Relaxed point defects in Lu2Sn2O7 (Fd-3m)

Each is one defect in a periodic cell, named by the atoms that it adds and removes. Nearby atoms may have rearranged, and its site needn't be the most stable one. Unless it was free, the lattice is the bulk crystal's, which may come from another functional.

Lu in place of one O atom (Lu17O55Sn16, charge -4, atomic moments summing to 0.9 μB), loosely relaxed in r2SCAN:
88
Lattice="0 10.2998 0 -10.2998 0 0 0 0 10.2998" pbc="T T T"
Lu -5.27 5.03 0.04
Sn -2.666 2.364 0.182
Sn -7.936 7.633 0.181
Lu -8.116 2.185 0.318
O -0.071 1.724 0.883
O -8.576 10.229 0.882
O -1.488 3.955 1.029
O -6.345 8.812 1.028
O -3.929 6.371 1.232
O -1.17 6.462 1.233
O -3.838 9.13 1.232
O -5.747 1.171 1.388
O -4.038 3.619 1.369
O -9.128 4.552 1.388
O -6.68 6.262 1.368
O -1.044 9.255 1.549
O -6.634 3.665 1.751
Sn -2.731 0.224 2.353
Sn -10.075 7.57 2.353
Lu -2.717 5.156 2.544
Lu -5.144 7.584 2.544
Lu -10.002 0.298 2.57
O -8.492 1.808 2.559
Lu -0.03 3.156 2.578
Lu -7.144 10.27 2.577
Sn -5.196 2.594 2.706
Sn -7.706 5.104 2.706
O -1.293 1.583 3.444
O -8.717 9.007 3.444
O -3.887 1.345 3.671
O -8.955 6.412 3.67
O -4.223 3.905 3.914
O -6.394 6.076 3.913
O -1.098 7.061 3.874
O -3.239 9.2 3.873
O -6.351 1.537 4.05
O -8.763 3.949 4.05
O -1.383 4.184 3.97
O -6.115 8.918 3.97
O -3.84 6.459 4.229
Lu -2.525 2.587 5.092
Lu -7.712 7.775 5.091
Sn -2.52 7.779 5.118
Lu -5.056 0.034 5.249
Sn -7.974 2.327 5.249
Sn -5.201 5.098 5.206
Lu -10.267 5.243 5.248
Sn -0.083 10.216 5.296
O -6.553 3.747 5.987
O -3.78 1.33 6.446
O -1.057 1.334 6.381
O -1.73 6.367 6.403
O -8.97 6.52 6.444
O -3.932 8.57 6.403
O -1.34 8.959 6.363
O -8.965 9.242 6.381
O -3.998 4.183 6.533
O -6.117 6.302 6.533
O -6.536 1.167 6.67
O -9.133 3.764 6.67
O -1.408 3.826 6.81
O -6.474 8.893 6.81
Lu -5.187 2.566 7.74
Sn -0.111 2.577 7.73
Lu -7.735 5.113 7.74
Lu -0.029 7.625 7.742
Sn -7.723 10.189 7.731
Lu -2.675 10.271 7.742
Sn -2.664 5.079 7.752
Sn -5.221 7.635 7.751
O -9.131 1.169 8.432
O -3.957 6.343 8.694
O -1.469 1.498 8.919
O -8.802 8.831 8.919
O -6.5 3.801 9.017
O -1.366 6.053 8.958
O -4.247 8.935 8.958
O -1.415 8.885 9.01
O -3.461 3.763 9.11
O -6.536 6.838 9.11
O -4.07 1.209 9.223
O -9.091 6.23 9.223
O -6.717 0.71 9.292
O -9.591 3.583 9.292
Lu -0.027 10.272 9.899
Lu -2.676 7.624 10.245
Sn -0.14 5.13 10.273
Sn -5.17 10.16 10.273

Lu in place of one Sn atom (Lu17O56Sn15, charge -1), loosely relaxed in r2SCAN:
88
Lattice="0 10.2998 0 -10.2998 0 0 0 0 10.2998" pbc="T T T"
Lu 0 0.001 0.001
O -1.278 3.852 0.926
O -6.448 9.021 0.928
O -9.009 1.288 1.285
O -6.077 1.29 1.291
O -1.643 1.286 1.283
O -3.877 3.498 1.254
O -9.01 4.223 1.291
O -6.803 6.42 1.252
O -3.867 6.437 1.257
O -0.931 6.445 1.276
O -9.014 8.658 1.283
O -3.855 9.372 1.275
O -1.287 9.013 1.638
O -6.431 3.868 1.671
Lu -7.723 -0.001 2.579
Sn -2.572 -0.001 2.57
Lu -10.296 2.576 2.577
Sn -5.129 2.576 2.574
Lu -2.607 5.148 2.594
Sn -7.725 5.171 2.574
Lu -5.15 7.697 2.599
Sn -0.001 7.727 2.569
O -3.874 1.259 3.497
O -9.043 6.424 3.496
O -1.277 0.929 3.85
O -4.096 3.817 3.811
O -6.484 6.206 3.81
O -9.372 9.023 3.849
O -6.428 1.673 3.869
O -8.627 3.871 3.869
O -1.265 3.865 3.859
O -1.254 6.799 3.876
O -6.436 9.036 3.863
O -3.501 9.044 3.874
O -3.814 6.485 4.088
O -9.007 1.292 4.222
Lu -2.608 2.6 5.139
Lu -10.299 5.148 5.15
Lu -5.15 5.151 5.147
Lu -7.7 7.696 5.146
Sn -2.575 7.726 5.123
Sn -0.002 10.298 5.147
Lu -5.149 0.001 5.15
Sn -7.723 2.576 5.169
O -1.294 9.008 6.075
O -6.485 3.816 6.204
O -6.802 1.257 6.42
O -3.862 1.263 6.434
O -0.93 1.276 6.445
O -9.042 3.497 6.422
O -9.039 6.436 6.433
O -1.678 6.429 6.427
O -3.872 8.623 6.426
O -9.022 9.369 6.443
O -3.813 4.09 6.48
O -6.209 6.486 6.48
O -1.253 3.88 6.798
O -6.421 9.047 6.798
Sn -7.729 0.001 7.724
Lu -5.147 2.602 7.696
Sn -0.002 2.572 7.724
Lu -7.699 5.146 7.688
Sn -2.575 5.124 7.722
Sn -5.176 7.724 7.722
Lu -0.002 7.721 7.721
Lu -2.578 10.297 7.718
O -3.875 6.425 8.619
O -9.016 1.285 8.656
O -6.449 0.928 9.022
O -1.287 1.641 9.011
O -9.37 3.853 9.02
O -6.437 3.863 9.032
O -3.502 3.874 9.039
O -1.296 6.078 9.006
O -6.424 6.799 9.041
O -8.659 9.015 9.011
O -4.222 9.005 9.005
O -1.287 9.012 9.012
O -3.856 1.277 9.367
O -9.027 6.449 9.367
Lu -7.723 2.58 10.298
Sn -2.574 2.571 10.296
Sn -0.001 5.15 10.296
Lu -5.152 5.151 10.295
Sn -7.729 7.726 10.296
Lu -2.579 7.721 10.297
Sn -5.151 10.297 10.296

Sn in place of one O atom (Lu16O55Sn17, charge +2), loosely relaxed in r2SCAN:
88
Lattice="0 10.2998 0 -10.2998 0 0 0 0 10.2998" pbc="T T T"
Sn -0.08 5.359 0.002
Sn -4.48 0.116 0.117
Lu -0.192 0.145 0.106
Sn -7.661 7.655 0.064
Sn -7.175 0.338 0.395
O -6.066 8.868 0.723
O -1.296 4.013 1.008
O -3.886 3.562 1.21
O -9.071 4.456 1.244
O -6.717 6.303 1.247
O -3.892 6.376 1.219
O -1.813 1.348 1.335
O -1.006 6.664 1.266
O -3.434 9.103 1.301
O -9.193 1.416 1.359
O -6.534 3.634 1.547
O -8.653 8.547 1.615
O -0.822 9.37 1.976
Sn -5.094 2.404 2.409
Lu -5.091 7.712 2.505
Lu -0.112 2.655 2.62
Sn -7.687 5.081 2.573
Lu -2.63 5.16 2.565
Sn -10.228 7.714 2.664
Sn -2.474 10.282 2.697
Lu -8.061 10.225 3.053
O -8.999 6.343 3.542
O -3.871 1.213 3.554
O -6.52 1.539 3.664
O -8.662 3.737 3.746
O -4.305 3.77 3.762
O -6.43 6.023 3.836
O -6.468 8.956 3.829
O -1.366 3.911 3.903
O -1.281 6.794 3.87
O -3.53 8.981 3.86
O -1.281 1.015 4.005
O -3.862 6.378 4.15
O -9.382 8.892 4.209
O -9.049 1.228 4.483
Sn -7.682 2.571 5.096
Sn -5.123 5.08 5.076
Lu -7.635 7.542 5.108
Sn -2.632 7.67 5.116
Lu -5.144 10.259 5.077
Lu -2.621 2.564 5.158
Lu -0.052 5.167 5.16
Sn -0.08 0.004 5.36
O -6.431 3.846 6.023
O -1.395 8.972 6.074
O -6.712 1.26 6.342
O -3.895 1.228 6.371
O -8.993 3.543 6.355
O -3.861 4.155 6.373
O -9.024 6.448 6.445
O -6.028 6.391 6.383
O -1.686 6.429 6.42
O -3.955 8.606 6.391
O -1.016 1.278 6.649
O -1.28 3.881 6.783
O -6.574 8.93 6.757
O -9.255 9.473 6.852
Lu -7.638 5.112 7.55
Lu -2.65 10.146 7.587
Sn -7.671 0.065 7.676
Lu -5.098 2.511 7.712
Sn -10.236 2.67 7.707
Sn -2.632 5.125 7.661
Sn -5.226 7.737 7.73
Lu -0.117 7.687 7.682
O -8.706 1.583 8.576
O -3.947 6.406 8.596
O -6.109 0.752 8.921
O -9.382 4.196 8.902
O -6.563 6.744 8.924
O -6.472 3.825 8.955
O -3.537 3.877 8.975
O -1.39 6.076 8.965
O -4.111 8.994 8.977
O -1.281 9.057 9.047
O -3.464 1.314 9.094
O -0.868 1.988 9.341
O -8.323 9.425 9.442
O -9.243 6.836 9.463
Lu -2.646 7.595 10.135
Lu -8.065 3.03 10.232
Lu -5.149 5.085 10.249
Sn -2.498 2.708 10.277

Sn in place of one O atom (Lu16O55Sn17, charge +4), loosely relaxed in r2SCAN:
88
Lattice="0 10.2998 0 -10.2998 0 0 0 0 10.2998" pbc="T T T"
Sn -2.548 2.574 0
O -6.429 9.111 0.783
O -1.258 3.855 0.925
O -8.99 1.299 1.274
O -1.615 1.288 1.287
O -3.829 3.568 1.271
O -9.022 4.243 1.258
O -6.77 6.45 1.311
O -3.829 6.428 1.281
O -0.941 6.404 1.274
O -8.998 8.598 1.34
O -3.925 9.484 1.336
O -6.484 3.779 1.534
O -1.275 8.966 1.595
Sn -5.466 0.209 2.365
Lu 0.001 2.648 2.538
Lu -2.472 5.155 2.547
Sn -5.094 2.873 2.635
Sn -7.744 5.127 2.55
Sn -0.027 7.647 2.566
Sn -2.412 10.275 2.598
Lu -5.123 7.413 2.664
Lu -8.23 10.194 2.681
O -3.926 1.237 3.388
O -8.966 6.455 3.526
O -6.344 9.167 3.706
O -6.433 1.791 3.756
O -8.662 3.836 3.833
O -6.389 5.962 3.827
O -3.462 9.033 3.84
O -1.276 0.978 3.909
O -4.082 3.918 3.94
O -1.258 3.862 3.862
O -1.304 6.75 3.852
O -9.525 8.966 3.908
O -9 1.235 4.277
O -3.89 6.464 4.263
Sn -2.551 7.724 5.15
Sn -0.028 0.008 5.228
Sn -7.722 2.583 5.154
Lu -2.501 2.619 5.223
Lu -10.296 5.143 5.154
Sn -5.131 5.155 5.217
Lu -7.782 7.688 5.186
Lu -5.123 10.207 5.461
O -6.418 3.85 6.081
O -1.305 9.021 6.125
O -6.771 1.261 6.421
O -3.83 1.29 6.446
O -9.005 3.518 6.427
O -1.631 6.439 6.435
O -9.004 6.457 6.417
O -6.142 6.47 6.402
O -3.891 8.608 6.408
O -8.967 9.348 6.42
O -0.941 1.301 6.47
O -3.865 4.223 6.485
O -1.283 3.866 6.769
O -6.39 9.047 6.913
Sn -7.745 0.024 7.747
Lu -2.471 0.028 7.72
Sn -10.298 2.602 7.708
Lu -5.115 2.655 7.71
Lu -7.729 5.162 7.712
Sn -2.546 5.151 7.723
Lu -10.296 7.719 7.73
Sn -5.132 7.655 7.718
O -9.021 1.317 8.631
O -3.866 6.388 8.651
O -1.257 1.649 9.019
O -9.374 3.883 8.991
O -6.444 3.893 8.979
O -3.468 3.856 9.017
O -1.283 6.105 9.008
O -6.419 6.791 9.022
O -4.081 8.933 8.953
O -8.662 9.041 9.039
O -1.257 9.011 9.01
O -6.484 1.038 9.095
O -3.829 1.302 9.307
O -9.006 6.447 9.356
Sn -5.093 10.237 9.999
Lu -10.299 0.034 10.226
Lu -7.866 2.686 10.188
Lu -5.115 5.163 10.217
Sn -10.299 5.166 10.272
Sn -7.722 7.718 10.292
Lu -2.5 7.653 10.255

Sn in place of one O atom (Lu16O55Sn17, charge +6), loosely relaxed in r2SCAN:
88
Lattice="0 10.2998 0 -10.2998 0 0 0 0 10.2998" pbc="T T T"
Sn -7.775 7.714 0.014
O -1.266 3.885 0.921
O -6.462 9.698 1.126
O -8.99 1.343 1.235
O -1.509 1.317 1.248
O -3.838 3.574 1.236
O -9.02 4.264 1.237
O -3.89 9.665 1.241
O -3.838 6.44 1.304
O -0.915 6.416 1.278
O -8.999 8.628 1.333
O -6.837 6.601 1.427
O -6.475 3.83 1.496
O -1.291 8.945 1.592
Sn -2.336 0.032 2.53
Lu -10.279 2.67 2.516
Sn -7.772 5.134 2.545
Lu -2.438 5.154 2.521
Sn -5.106 2.907 2.595
Sn -0.015 7.663 2.577
Lu -8.181 10.258 2.625
Sn -5.211 10.173 2.705
Lu -5.161 7.245 2.76
O -3.882 1.339 3.109
O -6.45 1.463 3.249
O -9.001 6.423 3.558
O -8.599 3.771 3.783
O -1.352 6.805 3.827
O -3.62 9.124 3.776
O -1.306 0.979 3.926
O -1.248 3.874 3.856
O -6.393 5.838 3.853
O -9.483 8.977 3.9
O -6.376 8.995 3.875
O -4.119 3.869 3.963
O -9.012 1.248 4.247
O -3.898 6.433 4.325
Sn -7.764 2.554 5.149
Lu -2.484 2.627 5.222
Lu -0.02 5.155 5.168
Lu -7.856 7.685 5.2
Sn -2.573 7.721 5.153
Sn -0.025 10.298 5.209
Sn -5.137 5.102 5.264
Lu -5.167 10.108 5.63
O -6.364 3.7 6.022
O -1.358 9.049 6.075
O -6.839 1.144 6.279
O -3.84 1.268 6.43
O -8.991 3.535 6.42
O -9.039 6.437 6.44
O -1.613 6.448 6.426
O -3.907 8.537 6.435
O -0.918 1.299 6.457
O -3.84 4.21 6.5
O -6.169 6.396 6.469
O -9.012 9.319 6.454
O -1.276 3.872 6.752
O -6.412 9.004 7.018
Sn -7.773 0.027 7.74
Lu -2.441 0.056 7.722
Sn -0.001 2.611 7.691
Lu -5.055 2.677 7.731
Lu -7.772 5.15 7.718
Sn -2.524 5.159 7.717
Lu -0.031 7.706 7.718
Sn -5.144 7.604 7.765
O -9.02 1.334 8.614
O -3.845 6.375 8.664
O -6.466 1.069 9.035
O -1.27 1.659 8.986
O -9.39 3.894 8.979
O -6.426 3.92 8.953
O -3.445 3.862 9.01
O -1.283 6.124 9.007
O -4.128 8.92 8.984
O -1.252 9.022 9.002
O -8.6 9.089 9.103
O -6.37 6.85 9.17
O -3.837 1.337 9.323
O -8.999 6.451 9.332
Sn -5.102 10.276 9.977
Lu -10.279 0.061 10.204
Lu -7.877 2.718 10.154
Lu -5.05 5.141 10.194
Sn -2.525 2.581 10.298
Sn -0.005 5.181 10.262
Lu -2.494 7.662 10.253

Sn in place of one O atom (Lu16O55Sn17, charge -2), loosely relaxed in r2SCAN:
88
Lattice="0 10.2998 0 -10.2998 0 0 0 0 10.2998" pbc="T T T"
Sn -0.095 5.123 0.029
Sn -2.81 2.336 0.146
Sn -7.705 7.747 0.096
Lu -2.462 7.831 0.114
O -1.372 3.777 0.937
Sn -5.27 0.415 1.19
O -8.745 1.314 1.292
O -9.102 4.248 1.325
O -6.773 6.318 1.256
O -3.806 6.575 1.29
O -6.525 8.93 1.332
O -1.21 1.15 1.427
O -4.008 3.931 1.42
O -0.931 6.358 1.385
O -9.071 8.637 1.352
O -3.814 9.302 1.461
O -6.607 3.626 1.653
O -1.322 8.88 1.761
Lu -10.255 2.583 2.534
Lu -2.567 5.146 2.532
Sn -2.443 0.02 2.626
Sn -5.082 2.675 2.625
Sn -7.72 5.087 2.574
Sn -0.003 7.653 2.644
Lu -5.104 7.706 2.653
Lu -7.9 10.158 2.731
O -3.696 1.391 3.467
O -8.976 6.399 3.504
O -1.247 3.86 3.835
O -6.411 6.003 3.847
O -6.404 1.692 3.862
O -8.657 3.852 3.904
O -6.457 8.971 3.922
O -3.445 9.06 3.928
O -1.262 0.914 3.998
O -4.186 3.849 3.987
O -1.249 6.758 3.973
O -9.395 8.957 3.951
O -8.995 1.235 4.261
O -3.87 6.452 4.251
Lu -2.558 2.55 5.119
Sn -7.718 2.558 5.166
Lu -0.018 5.104 5.195
Sn -5.139 5.156 5.195
Lu -7.714 7.67 5.175
Sn -2.576 7.717 5.193
Sn -10.287 10.289 5.239
Lu -5.168 10.272 5.17
O -6.457 3.867 6.083
O -1.284 8.986 6.12
O -3.864 1.311 6.224
O -6.799 1.196 6.356
O -9.051 6.431 6.449
O -3.947 8.649 6.373
O -0.923 1.301 6.482
O -9.021 3.455 6.473
O -3.845 4.25 6.466
O -6.123 6.401 6.458
O -1.682 6.447 6.525
O -6.56 8.899 6.586
O -9.069 9.362 6.55
O -1.272 3.897 6.832
Lu -2.429 0.012 7.683
Lu -5.116 2.724 7.664
Lu -7.716 5.229 7.743
Sn -5.178 7.755 7.704
Sn -7.682 10.298 7.736
Sn -0.053 2.578 7.78
Sn -2.596 5.123 7.801
Lu -10.294 7.724 7.784
O -9.1 1.232 8.625
O -4.047 6.29 8.557
O -3.882 1.245 8.676
O -6.616 1.594 8.901
O -3.653 8.811 8.931
O -9.406 3.897 9.023
O -6.431 4.113 9.022
O -6.491 6.914 9.014
O -1.314 1.643 9.1
O -3.51 3.812 9.089
O -1.364 6.125 9.092
O -8.557 9.057 9.108
O -1.081 9.071 9.066
Sn -5.28 10.165 9.086
O -9.061 6.464 9.454
Lu -7.82 2.773 10.197
Lu -10.175 0.09 10.284
Lu -5.072 5.247 10.265

Sn in place of one O atom (Lu16O55Sn17, charge -4), loosely relaxed in r2SCAN:
88
Lattice="0 10.2998 0 -10.2998 0 0 0 0 10.2998" pbc="T T T"
Lu -5.135 5.104 0.014
Lu -2.577 7.713 0.043
Lu -10.148 10.274 0.029
Sn -2.627 2.448 0.069
Sn -7.681 7.751 0.055
O -1.37 3.914 0.788
O -4.119 8.748 1.104
O -1.19 1.371 1.202
O -8.701 1.241 1.289
O -9.083 4.206 1.284
O -6.761 6.333 1.275
O -0.92 6.436 1.256
O -9.15 8.604 1.274
O -6.517 3.685 1.417
O -3.822 6.212 1.357
O -6.678 8.94 1.352
O -3.855 3.379 1.46
Sn -5.071 0.374 1.723
O -1.371 9.008 1.657
Sn -2.532 0.183 2.452
Lu -2.386 5.051 2.46
Lu -10.112 2.499 2.578
Sn -7.701 5.072 2.551
Lu -5.21 7.641 2.595
Sn -0.087 7.7 2.59
Lu -7.832 10.148 2.785
Sn -5.172 3.107 3.072
O -9.134 6.325 3.41
O -6.599 1.577 3.739
O -1.296 0.952 3.848
O -8.58 3.816 3.847
O -1 3.776 3.796
O -3.387 9.182 3.843
O -3.96 1.688 3.928
O -6.617 6.116 3.931
O -1.389 6.767 3.871
O -9.45 8.937 3.921
O -3.458 4.274 4.112
O -6.473 8.955 4.052
O -9.072 1.253 4.268
O -4.168 6.715 4.328
Lu -5.061 0.086 5.032
Sn -5.162 5.11 5.089
Lu -10.297 5.154 5.103
Sn -2.689 7.772 5.143
Sn -7.695 2.54 5.15
Lu -2.483 2.629 5.162
Sn -0.063 10.277 5.168
Lu -7.661 7.666 5.25
O -1.353 9.014 6.104
O -6.491 3.843 6.165
O -6.749 1.174 6.335
O -4.068 8.718 6.303
O -0.893 1.334 6.408
O -9.047 3.466 6.382
O -1.775 6.482 6.448
O -3.79 1.304 6.484
O -9.058 6.411 6.456
O -6.07 6.383 6.483
O -9.115 9.416 6.517
O -3.994 4.239 6.582
O -1.295 3.941 6.811
O -6.65 8.851 6.83
Sn -7.71 0.023 7.728
Lu -2.438 0.101 7.722
Lu -5.099 2.614 7.723
Sn -0.017 2.617 7.709
Lu -7.626 5.207 7.699
Lu -0.021 7.736 7.746
Sn -2.644 5.159 7.76
Sn -5.157 7.78 7.759
O -9.113 1.26 8.625
O -3.965 6.368 8.71
O -3.562 8.883 8.775
O -6.58 1.333 8.908
O -1.348 1.738 8.941
O -9.342 3.897 8.975
O -6.423 3.961 8.969
O -1.282 6.086 8.962
O -6.465 6.758 9.038
O -3.834 1.264 9.13
O -3.511 3.845 9.127
O -1.065 9.044 9.076
O -8.558 9.066 9.081
O -9.024 6.493 9.41
Sn -5.217 10.008 9.557
Lu -7.79 2.684 10.162
Sn -0.008 5.167 10.262

Sn in place of one O atom (Lu16O55Sn17, charge +3, atomic moments summing to 0.8 μB), loosely relaxed in r2SCAN:
88
Lattice="0 10.2998 0 -10.2998 0 0 0 0 10.2998" pbc="T T T"
Sn -4.516 0.007 0.004
Sn -0.084 5.362 0.002
Lu -0.176 0.119 0.089
Sn -7.667 7.67 0.065
Sn -7.158 0.387 0.438
O -6.073 8.89 0.729
O -1.317 4.023 1.004
O -3.933 3.476 1.198
O -9.086 4.443 1.246
O -6.724 6.314 1.246
O -3.882 6.367 1.224
O -9.065 1.361 1.336
O -1.749 1.36 1.349
O -1.002 6.667 1.267
O -3.448 9.149 1.263
O -6.553 3.657 1.562
O -8.64 8.554 1.635
O -0.827 9.364 1.961
Sn -5.146 2.497 2.501
Lu -5.102 7.675 2.529
Lu -0.09 2.634 2.611
Sn -7.706 5.098 2.574
Lu -2.587 5.186 2.572
Sn -10.23 7.722 2.669
Sn -2.473 10.29 2.681
Lu -8.056 10.207 3.091
O -3.924 1.199 3.469
O -9.006 6.353 3.549
O -6.54 1.559 3.687
O -8.665 3.744 3.75
O -4.262 3.795 3.789
O -6.429 6.024 3.832
O -6.461 8.947 3.841
O -3.518 8.981 3.836
O -1.333 3.887 3.88
O -1.288 6.78 3.86
O -1.308 1.006 4.017
O -3.871 6.388 4.151
O -9.389 8.893 4.223
O -9.073 1.24 4.471
Sn -7.703 2.576 5.114
Sn -5.125 5.091 5.087
Lu -7.648 7.545 5.119
Sn -2.628 7.673 5.106
Lu -5.14 10.249 5.082
Lu -2.58 2.573 5.181
Lu -0.049 5.162 5.156
Sn -0.085 0.004 5.366
O -6.43 3.844 6.026
O -1.393 8.964 6.077
O -6.719 1.259 6.347
O -3.882 1.232 6.361
O -9.002 3.556 6.361
O -3.872 4.156 6.385
O -9.035 6.45 6.443
O -6.052 6.386 6.378
O -1.697 6.423 6.416
O -3.966 8.603 6.364
O -1.011 1.277 6.657
O -1.289 3.869 6.769
O -6.576 8.934 6.771
O -9.261 9.477 6.871
Lu -7.652 5.129 7.549
Lu -2.631 10.142 7.566
Sn -7.674 0.068 7.687
Lu -5.102 2.535 7.675
Sn -10.239 2.676 7.714
Sn -2.628 5.114 7.666
Sn -5.229 7.711 7.705
Lu -0.131 7.677 7.674
O -8.681 1.615 8.567
O -3.961 6.376 8.597
O -6.111 0.762 8.942
O -6.466 3.84 8.944
O -9.388 4.215 8.898
O -6.568 6.76 8.927
O -4.084 8.936 8.92
O -3.523 3.851 8.977
O -1.389 6.078 8.959
O -3.47 1.276 9.137
O -1.281 9.057 9.05
O -0.858 1.973 9.344
O -9.253 6.859 9.47
O -8.313 9.488 9.5
Lu -2.629 7.57 10.137
Lu -8.056 3.068 10.202
Lu -5.143 5.087 10.241
Sn -2.489 2.69 10.287

Sn in place of one O atom (Lu16O55Sn17, charge +1, atomic moments summing to 0.9 μB), loosely relaxed in r2SCAN:
88
Lattice="0 10.2998 0 -10.2998 0 0 0 0 10.2998" pbc="T T T"
Sn -0.08 5.368 0.004
Sn -4.326 0.081 0.078
Lu -0.123 0.137 0.123
Sn -7.672 7.681 0.062
Sn -6.965 0.368 0.39
O -6.058 8.822 0.729
O -1.299 4.031 1.018
O -3.862 3.602 1.206
O -3.91 6.361 1.207
O -1.001 6.694 1.25
O -1.814 1.347 1.342
O -9.099 4.459 1.256
O -6.741 6.338 1.256
O -3.357 9.018 1.323
O -9.154 1.416 1.408
O -6.563 3.737 1.522
O -8.688 8.556 1.603
O -0.782 9.425 2.031
Sn -5.142 2.379 2.38
Lu -5.093 7.715 2.487
Lu -0.119 2.649 2.636
Sn -7.707 5.106 2.571
Lu -2.675 5.12 2.55
Sn -10.239 7.728 2.67
Sn -2.482 10.281 2.712
Lu -8.092 10.256 3.018
O -9.012 6.358 3.548
O -3.857 1.208 3.6
O -6.561 1.524 3.743
O -8.682 3.761 3.763
O -4.317 3.761 3.755
O -6.442 6.032 3.842
O -6.485 8.957 3.802
O -1.382 3.908 3.906
O -1.282 6.798 3.872
O -3.551 8.973 3.861
O -1.294 1.02 4.026
O -3.866 6.361 4.142
O -9.369 8.905 4.218
O -9.093 1.254 4.469
Lu -2.669 2.549 5.121
Sn -7.706 2.572 5.11
Sn -5.137 5.072 5.069
Lu -7.64 7.559 5.104
Sn -2.646 7.661 5.105
Lu -5.181 10.281 5.051
Lu -0.056 5.159 5.156
Sn -0.08 0.006 5.368
O -6.444 3.849 6.029
O -1.394 8.959 6.056
O -3.911 1.212 6.359
O -6.74 1.263 6.351
O -9.01 3.549 6.362
O -3.867 4.145 6.358
O -9.032 6.446 6.441
O -6.034 6.384 6.378
O -1.705 6.426 6.422
O -3.968 8.589 6.373
O -1.006 1.256 6.688
O -1.283 3.876 6.794
O -6.584 8.922 6.752
O -9.259 9.464 6.863
Lu -7.642 5.11 7.558
Lu -2.644 10.128 7.554
Sn -7.674 0.065 7.688
Lu -5.094 2.49 7.715
Sn -10.242 2.674 7.725
Sn -2.647 5.109 7.657
Sn -5.233 7.724 7.72
Lu -0.125 7.68 7.678
O -8.709 1.592 8.567
O -3.965 6.381 8.584
O -6.076 0.748 8.843
O -9.368 4.215 8.906
O -6.582 6.748 8.917
O -4.059 8.95 8.941
O -3.365 1.328 9.012
O -6.489 3.804 8.953
O -3.556 3.868 8.971
O -1.392 6.057 8.956
O -1.26 9.064 9.059
O -0.796 2.037 9.417
O -9.255 6.858 9.459
O -8.28 9.469 9.474
Lu -2.643 7.557 10.125
Sn -2.491 2.717 10.278
Lu -8.089 3.013 10.254
Lu -5.185 5.053 10.278

Sn in place of one O atom (Lu16O55Sn17, charge +5, atomic moments summing to 0.7 μB), relaxed in r2SCAN:
88
Lattice="0 10.2998 0 -10.2998 0 0 0 0 10.2998" pbc="T T T"
Sn -7.719 7.747 0.034
O -1.26 3.883 0.911
O -6.445 9.337 1.016
O -3.827 3.578 1.237
O -9.025 4.25 1.239
O -3.836 9.598 1.245
O -8.962 1.313 1.26
O -1.536 1.317 1.255
O -3.845 6.445 1.291
O -0.937 6.418 1.271
O -6.799 6.496 1.369
O -8.991 8.603 1.356
O -6.484 3.784 1.512
O -1.262 8.962 1.594
Lu -10.284 2.657 2.519
Sn -7.763 5.112 2.549
Lu -2.466 5.152 2.517
Sn -2.334 0.018 2.556
Sn -5.093 2.841 2.572
Sn -0.02 7.65 2.577
Sn -5.238 10.254 2.618
Lu -5.179 7.294 2.719
Lu -8.173 10.212 2.661
O -3.837 1.329 3.268
O -6.445 1.558 3.533
O -9.005 6.411 3.542
O -8.621 3.772 3.793
O -1.259 3.871 3.845
O -1.355 6.798 3.827
O -6.38 9.043 3.83
O -3.61 9.109 3.767
O -1.261 0.981 3.911
O -4.144 3.9 3.917
O -6.427 5.909 3.864
O -9.485 8.963 3.911
O -8.991 1.217 4.27
O -3.913 6.456 4.294
Sn -7.719 2.54 5.126
Sn -2.585 7.734 5.139
Lu -2.511 2.625 5.2
Sn -5.142 5.121 5.234
Lu -0.013 5.141 5.16
Lu -7.826 7.674 5.205
Sn -0.021 10.298 5.223
Lu -5.178 10.153 5.579
O -6.384 3.753 6.033
O -1.358 9.049 6.075
O -6.8 1.203 6.375
O -3.845 1.283 6.429
O -8.985 3.514 6.403
O -9.036 6.438 6.437
O -1.63 6.457 6.418
O -3.915 8.577 6.416
O -0.937 1.304 6.455
O -3.846 4.217 6.476
O -6.153 6.416 6.456
O -9.007 9.332 6.463
O -1.276 3.88 6.748
O -6.432 9.005 6.959
Lu -2.466 0.058 7.722
Sn -10.296 2.614 7.683
Lu -5.086 2.673 7.716
Lu -7.758 5.158 7.716
Sn -2.533 5.166 7.709
Lu -0.014 7.713 7.734
Sn -7.764 0.025 7.76
Sn -5.143 7.639 7.751
O -9.025 1.335 8.623
O -3.847 6.398 8.658
O -1.26 1.664 8.99
O -9.383 3.906 8.969
O -6.434 3.915 8.959
O -3.459 3.874 9
O -1.277 6.126 8.996
O -4.147 8.959 8.97
O -1.261 9.029 9.003
O -6.484 1.06 9.088
O -6.386 6.839 9.118
O -8.621 9.08 9.101
O -3.828 1.337 9.298
O -8.986 6.472 9.36
Sn -5.094 0.001 10.034
Lu -10.284 0.055 10.215
Lu -7.876 2.712 10.162
Lu -5.087 5.158 10.201
Sn -2.529 2.591 10.284
Sn -10.296 5.191 10.261
Lu -2.513 7.675 10.25
